Relaxed surfaces of NaNi2S2 (P-3m1)

Miller indices refer to the conventional cell with roughly a = 3.7 Å, c = 6.8 Å. A slab's termination, or an adsorbate's site, needn't be the most stable one. Unless it was free, the lattice is the bulk crystal's, which may come from another functional.

A (10-11) slab (3 Na, 6 Ni and 6 S atoms), relaxed in RPBE:
15
Lattice="3.7271 0 0 1.8636 7.6686 0 0 0 22.3104" pbc="T T F"
S 3.727 0.645 7.812
Na 3.727 6.155 7.951
Ni 1.864 1.737 8.312
S 1.864 4.015 8.445
Ni 3.727 3.159 9.226
Ni 3.727 0.663 10.065
S 3.727 7.36 10.945
Na 1.864 4.951 11.155
S 3.727 2.543 11.366
Ni 1.864 1.571 12.245
Ni 3.727 6.744 13.085
S 1.864 5.888 13.865
Ni 3.727 0.498 13.999
Na 3.727 3.748 14.359
S 1.864 1.589 14.498

A (10-11) slab with Cl added as an adsorbate (1 Cl, 6 Na, 12 Ni and 12 S atoms), relaxed in RPBE with the first 16 atoms held:
31
Lattice="7.4542 0 0 1.8636 7.6686 0 0 0 22.3104" pbc="T T F"
S 3.727 0.645 6.562
S 7.454 0.645 6.562
Na 3.727 6.155 6.701
Na 7.454 6.155 6.701
Ni 1.864 1.737 7.062
Ni 5.591 1.737 7.062
S 1.864 4.015 7.195
S 5.591 4.015 7.195
Ni 3.727 3.159 7.976
Ni 7.454 3.159 7.976
Ni 3.727 0.663 8.815
Ni 7.454 0.663 8.815
S 3.727 7.36 9.695
S 7.454 7.36 9.695
Na 1.864 4.951 9.905
Na 5.591 4.951 9.905
S 3.682 2.563 10.098
S 7.495 2.567 10.1
Ni 5.587 1.645 10.808
Ni 1.861 1.569 11.028
Ni 3.715 6.707 11.786
Ni 7.461 6.967 12.002
S 5.591 5.997 12.589
S 1.859 5.969 12.67
Ni 0.17 0.54 12.907
Ni 3.563 0.558 12.878
S 5.596 1.322 13.007
S 1.861 1.908 13.252
Na 7.436 4.129 14.204
Na 3.721 4.141 14.253
Cl 5.598 3.811 15.941

A (10-11) slab (6 Na, 12 Ni and 12 S atoms), relaxed in RPBE with the first 16 atoms held:
30
Lattice="7.4542 0 0 1.8636 7.6686 0 0 0 22.3104" pbc="T T F"
S 3.727 0.645 6.562
S 7.454 0.645 6.562
Na 3.727 6.155 6.701
Na 7.454 6.155 6.701
Ni 1.864 1.737 7.062
Ni 5.591 1.737 7.062
S 1.864 4.015 7.195
S 5.591 4.015 7.195
Ni 3.727 3.159 7.976
Ni 7.454 3.159 7.976
Ni 3.727 0.663 8.815
Ni 7.454 0.663 8.815
S 3.727 7.36 9.695
S 7.454 7.36 9.695
Na 1.864 4.951 9.905
Na 5.591 4.951 9.905
S 3.727 2.552 10.115
S 7.454 2.553 10.115
Ni 1.864 1.577 10.993
Ni 5.591 1.577 10.992
Ni 3.727 6.751 11.836
Ni 7.454 6.751 11.836
S 1.864 5.894 12.617
S 5.591 5.894 12.618
Ni 3.727 0.508 12.749
Ni 7.454 0.506 12.748
Na 3.727 3.75 13.101
Na 7.454 3.75 13.098
S 1.863 1.596 13.244
S 5.592 1.595 13.244
